Relaxed point defects in Zn2GaO2N (Cmc21)

Each is one defect in a periodic cell, named by the atoms that it adds and removes. Nearby atoms may have rearranged, and its site needn't be the most stable one. Unless it was free, the lattice is the bulk crystal's, which may come from another functional.

Ga in place of one Zn atom (Ga13N12O24Zn23, charge +1), loosely relaxed in r2SCAN:
72
Lattice="-9.6066 0 0 -4.8033 8.3852 0 0 0 -10.4587" pbc="T T T"
O -6.432 1.785 -9.918
O -3.27 1.833 -9.876
O -11.14 4.609 -9.875
O -8.059 4.618 -9.872
O -6.343 7.432 -9.874
O -12.867 7.519 -9.914
N -9.547 1.883 -9.79
N -4.788 4.721 -9.767
N -9.609 7.504 -9.762
Ga -9.599 1.917 -7.865
Ga -4.793 4.723 -7.874
Ga -9.602 7.511 -7.873
Zn -3.255 1.843 -7.841
Zn -6.348 1.851 -7.823
Zn -11.161 4.629 -7.838
Zn -8.056 4.638 -7.841
Zn -12.851 7.42 -7.826
Zn -6.361 7.426 -7.841
O -8.054 0.958 -7.282
O -1.534 0.969 -7.278
O -6.34 3.761 -7.274
O -3.26 3.756 -7.263
O -11.148 6.551 -7.27
O -8.064 6.551 -7.262
N -4.806 0.877 -7.157
N -9.605 3.661 -7.159
N -4.802 6.472 -7.156
Ga -4.796 0.867 -5.266
Ga -9.597 3.658 -5.264
Ga -4.8 6.462 -5.264
Zn -8.041 0.946 -5.244
Zn -1.542 0.951 -5.239
Zn -3.247 3.745 -5.233
Zn -6.348 3.754 -5.24
Zn -11.147 6.535 -5.238
Zn -8.05 6.541 -5.233
O -6.344 1.831 -4.643
O -3.255 1.824 -4.648
O -11.139 4.617 -4.65
O -8.061 4.62 -4.648
O -12.86 7.421 -4.639
O -6.34 7.423 -4.649
N -9.587 1.905 -4.534
N -4.797 4.714 -4.543
N -9.602 7.506 -4.542
Ga -9.628 1.931 -2.654
Ga -4.801 4.726 -2.659
Ga -9.604 7.514 -2.658
Zn -3.261 1.838 -2.629
Zn -6.337 1.863 -2.636
Zn -11.159 4.631 -2.628
Zn -8.06 4.641 -2.629
Zn -12.855 7.407 -2.633
Zn -6.363 7.43 -2.627
O -1.544 0.967 -2.025
O -6.345 3.765 -2.03
O -3.263 3.758 -2.041
O -11.148 6.554 -2.03
O -8.067 6.554 -2.028
N -4.815 0.876 -1.923
O -8.071 0.966 -1.919
N -9.605 3.668 -1.921
N -4.806 6.475 -1.922
Ga -4.789 0.853 -0.043
Ga -8.056 0.955 -0.007
Zn -1.57 0.953 -0.01
Ga -9.595 3.678 -0.041
Zn -6.345 3.777 -0.017
Zn -3.249 3.751 -0.025
Zn -11.129 6.52 -0.021
Zn -8.053 6.543 -0.004
Ga -4.821 6.463 -0.042

O in place of one N atom (Ga24N23O49Zn48, charge +1), relaxed in r2SCAN:
144
Lattice="9.6066 5.5901 -5.2294 9.6066 -5.5901 5.2294 0 -11.1803 -5.2294" pbc="T T T"
Zn 8.05 -6.572 -7.836
Zn 11.162 -6.574 -7.839
Ga 9.607 -3.667 -7.815
O 6.339 -7.42 -7.262
O 12.874 -7.419 -7.262
O 8.067 -4.623 -7.311
O 11.146 -4.625 -7.311
N 9.607 -1.909 -7.187
N 9.606 -7.515 -7.148
Zn 1.624 -10.27 -5.262
Ga 4.805 -10.31 -5.261
Ga 14.409 -10.31 -5.262
Zn 17.591 -10.271 -5.263
Ga 9.607 -7.523 -5.259
Ga 4.803 -4.722 -5.263
Ga 14.412 -4.722 -5.263
Ga 9.607 -1.922 -5.279
Ga 9.607 3.655 -5.275
Zn 8.055 -10.231 -5.242
Zn 11.16 -10.231 -5.24
Zn 3.276 -7.427 -5.249
Zn 6.357 -7.438 -5.234
Zn 12.86 -7.439 -5.235
Zn 15.941 -7.426 -5.25
Zn 8.048 -4.645 -5.242
Zn 11.168 -4.644 -5.242
Zn 6.345 -1.841 -5.234
Zn 12.873 -1.841 -5.233
Zn 8.054 0.954 -5.242
Zn 11.164 0.955 -5.24
O 8.066 -6.555 -4.657
O 11.15 -6.555 -4.658
O 6.348 -3.762 -4.658
O 12.867 -3.761 -4.657
O 8.067 -0.968 -4.668
O 11.148 -0.968 -4.669
O 6.342 -9.354 -4.643
O 12.872 -9.354 -4.642
O 3.241 -9.342 -4.64
O 15.974 -9.343 -4.642
N 9.608 -3.676 -4.572
N 9.608 -9.271 -4.538
N 4.809 -6.468 -4.536
N 14.407 -6.468 -4.537
N 9.608 1.917 -4.542
Ga 4.805 -12.047 -2.653
Ga 14.408 -12.047 -2.653
Ga 9.607 -9.259 -2.65
Ga 9.607 -3.662 -2.675
Ga 4.798 -0.864 -2.651
Ga 14.415 -0.864 -2.65
Ga 9.605 1.92 -2.652
Zn 8.055 -12.135 -2.637
Zn 11.156 -12.136 -2.639
Zn 3.279 -9.326 -2.607
Zn 6.368 -9.336 -2.614
Zn 12.845 -9.336 -2.613
Zn 15.934 -9.326 -2.609
Zn 1.573 -6.529 -2.605
Ga 4.812 -6.455 -2.649
Zn 8.058 -6.536 -2.627
Zn 11.154 -6.536 -2.629
Ga 14.402 -6.455 -2.649
Zn 17.64 -6.53 -2.603
Zn 3.257 -3.737 -2.618
Zn 6.353 -3.739 -2.628
Zn 12.859 -3.739 -2.625
Zn 15.955 -3.738 -2.621
Zn 8.052 -0.95 -2.635
Zn 11.159 -0.95 -2.637
Zn 6.345 1.841 -2.62
Zn 12.864 1.841 -2.619
O 6.349 -13.008 -2.037
O 12.863 -13.007 -2.036
O 8.071 -10.229 -2.028
O 11.142 -10.23 -2.028
O 3.268 -7.416 -2.031
O 6.351 -7.417 -2.035
O 12.862 -7.417 -2.036
O 15.946 -7.417 -2.032
O 1.543 -4.62 -2.037
O 8.067 -4.617 -2.048
O 11.146 -4.618 -2.047
O 17.67 -4.619 -2.038
O 3.254 -1.821 -2.03
O 6.343 -1.822 -2.039
O 12.87 -1.821 -2.039
O 15.958 -1.822 -2.029
O 8.06 0.965 -2.038
O 11.151 0.965 -2.038
N 9.606 -13.114 -1.914
N 4.813 -10.303 -1.922
N 14.401 -10.303 -1.922
N 9.607 -7.509 -1.932
N 4.806 -4.707 -1.925
N 14.407 -4.707 -1.926
N 9.606 -1.916 -1.944
N 4.791 0.884 -1.919
N 14.42 0.884 -1.919
Ga 9.607 -13.039 -0.051
Ga 9.606 -1.928 -0.056
Zn 8.051 -10.231 -0.006
Zn 11.167 -10.23 -0.006
Ga 9.608 -7.522 -0.045
Zn 6.361 -7.434 -0.01
Zn 12.856 -7.435 -0.012
Ga 4.807 -4.72 -0.038
Ga 14.407 -4.72 -0.038
Zn 8.057 -4.639 -0.024
Zn 11.159 -4.639 -0.023
Zn 3.251 -1.849 -0.008
Zn 6.351 -1.841 -0.016
Zn 12.866 -1.842 -0.016
Zn 15.965 -1.849 -0.007
O 8.066 -12.177 0.592
O 11.149 -12.177 0.59
O 6.348 -9.355 0.583
O 12.868 -9.354 0.584
O 8.071 -6.555 0.578
O 11.145 -6.555 0.577
O 3.263 -3.759 0.584
O 6.351 -3.759 0.578
O 12.864 -3.759 0.581
O 15.952 -3.761 0.582
O 8.067 -0.971 0.576
O 11.147 -0.973 0.575
O 1.524 -0.948 0.589
O 17.691 -0.948 0.59
O 9.607 -14.832 0.704
N 9.608 -9.274 0.684
N 4.813 -6.466 0.692
N 14.404 -6.467 0.691
N 9.607 -3.674 0.683
N 4.797 -0.877 0.689
N 14.418 -0.877 0.689
Ga 9.607 -9.254 2.571
Zn 8.055 -6.544 2.595
Zn 11.156 -6.543 2.593
Zn 6.352 -3.741 2.595
Ga 9.606 -3.666 2.561
Zn 12.858 -3.741 2.598
O 8.077 -4.616 3.218
O 11.134 -4.616 3.219
N 9.606 -7.503 3.3

N in place of one O atom (Ga24N25O47Zn48, charge -1), relaxed in r2SCAN:
144
Lattice="9.6066 5.5901 -5.2294 9.6066 -5.5901 5.2294 0 -11.1803 -5.2294" pbc="T T T"
Ga 9.661 -3.69 -7.863
Zn 8.083 -6.527 -7.831
Zn 11.145 -6.476 -7.818
O 6.352 -7.414 -7.263
O 12.882 -7.442 -7.261
O 8.036 -4.615 -7.264
N 11.165 -4.633 -7.259
N 9.61 -7.536 -7.151
N 9.576 -1.904 -7.155
Ga 4.811 -10.312 -5.255
Ga 14.404 -10.311 -5.266
Ga 9.624 -7.518 -5.265
Ga 4.813 -4.719 -5.265
Ga 14.401 -4.712 -5.265
Zn 8.081 -4.63 -5.25
Zn 11.143 -4.628 -5.319
Ga 9.606 -1.938 -5.271
Ga 9.609 3.657 -5.257
Zn 1.551 -10.226 -5.171
Zn 8.069 -10.231 -5.236
Zn 11.164 -10.231 -5.238
Zn 17.654 -10.229 -5.223
Zn 3.265 -7.442 -5.221
Zn 6.372 -7.428 -5.237
Zn 12.842 -7.415 -5.245
Zn 15.95 -7.427 -5.239
Zn 12.864 -1.86 -5.244
Zn 6.361 -1.846 -5.236
Zn 8.056 0.943 -5.237
Zn 11.159 0.941 -5.237
O 3.285 -9.348 -4.664
O 6.361 -9.348 -4.651
O 15.938 -9.346 -4.652
O 12.868 -9.347 -4.646
O 8.079 -6.554 -4.645
O 11.144 -6.568 -4.608
O 6.353 -3.761 -4.644
O 12.882 -3.754 -4.609
O 8.064 -0.968 -4.636
O 11.152 -0.974 -4.646
N 9.616 -9.269 -4.531
N 4.818 -6.465 -4.542
N 14.402 -6.463 -4.534
N 9.61 -3.669 -4.507
N 9.607 1.903 -4.54
Ga 4.81 -6.454 -2.652
Ga 14.408 -0.869 -2.65
Ga 9.61 1.915 -2.652
Zn 8.051 -12.125 -2.608
Zn 11.166 -12.128 -2.606
Ga 4.795 -12.043 -2.642
Ga 14.417 -12.044 -2.646
Zn 3.205 -9.39 -2.579
Zn 6.365 -9.325 -2.623
Zn 12.858 -9.326 -2.621
Zn 15.961 -9.328 -2.624
Ga 9.616 -9.249 -2.645
Zn 1.552 -6.577 -2.601
Zn 8.072 -6.531 -2.622
Zn 11.155 -6.534 -2.607
Ga 14.401 -6.451 -2.648
Zn 17.648 -6.54 -2.621
Zn 3.249 -3.751 -2.608
Zn 6.368 -3.748 -2.619
Ga 9.613 -3.661 -2.634
Zn 12.849 -3.75 -2.607
Zn 15.947 -3.742 -2.617
Zn 8.064 -0.962 -2.614
Zn 11.161 -0.966 -2.624
Ga 4.809 -0.872 -2.641
Zn 6.366 1.847 -2.609
Zn 12.853 1.843 -2.621
O 6.347 -13.01 -2.032
O 12.877 -13.006 -2.026
O 8.076 -10.207 -2.031
O 11.156 -10.21 -2.023
O 3.286 -7.403 -2.031
O 6.36 -7.406 -2.035
O 12.866 -7.415 -2.017
O 15.936 -7.412 -2.03
O 1.54 -4.632 -2.034
O 8.071 -4.623 -2.011
O 11.146 -4.623 -1.997
O 17.659 -4.615 -2.032
O 3.265 -1.831 -2.027
O 6.351 -1.833 -2.024
O 12.872 -1.829 -2.018
O 15.946 -1.827 -2.023
O 11.151 0.95 -2.034
O 8.067 0.952 -2.029
N 9.609 -13.084 -1.917
N 4.839 -10.294 -1.922
N 14.405 -10.295 -1.924
N 9.609 -7.506 -1.906
N 4.813 -4.704 -1.924
N 14.405 -4.709 -1.905
N 9.614 -1.916 -1.9
N 4.817 0.875 -1.919
N 14.407 0.875 -1.924
Ga 9.6 -13.102 -0.024
Zn 8.052 -10.223 -0.009
Zn 11.164 -10.239 0.005
Ga 9.61 -7.521 -0.018
Zn 6.357 -7.435 -0.01
Zn 12.863 -7.441 0.006
Ga 4.809 -4.726 -0.036
Ga 14.412 -4.726 -0.018
Zn 8.067 -4.644 0.011
Zn 11.162 -4.643 0.024
Ga 9.613 -1.929 -0.014
Zn 12.867 -1.852 0.006
Zn 3.255 -1.846 0.007
Zn 6.361 -1.847 0.003
Zn 15.968 -1.845 0.003
O 11.155 -12.152 0.589
O 8.053 -12.135 0.579
O 12.874 -9.357 0.592
O 6.347 -9.347 0.591
O 8.067 -6.561 0.596
O 11.152 -6.563 0.605
O 3.265 -3.772 0.579
O 6.35 -3.766 0.588
O 12.873 -3.765 0.607
O 15.954 -3.764 0.591
O 1.542 -0.99 0.561
O 8.07 -0.967 0.593
O 11.158 -0.968 0.595
O 17.674 -0.971 0.59
N 9.58 -14.841 0.684
N 9.61 -9.271 0.697
N 4.807 -6.471 0.692
N 14.415 -6.476 0.701
N 9.611 -3.675 0.715
N 4.811 -0.882 0.696
N 14.414 -0.878 0.695
Ga 9.604 -9.26 2.585
Zn 8.048 -6.539 2.624
Zn 11.154 -6.538 2.641
Zn 12.859 -3.751 2.643
Zn 6.348 -3.741 2.615
Ga 9.61 -3.661 2.606
O 8.058 -4.621 3.201
O 11.148 -4.622 3.222
N 9.597 -7.512 3.309
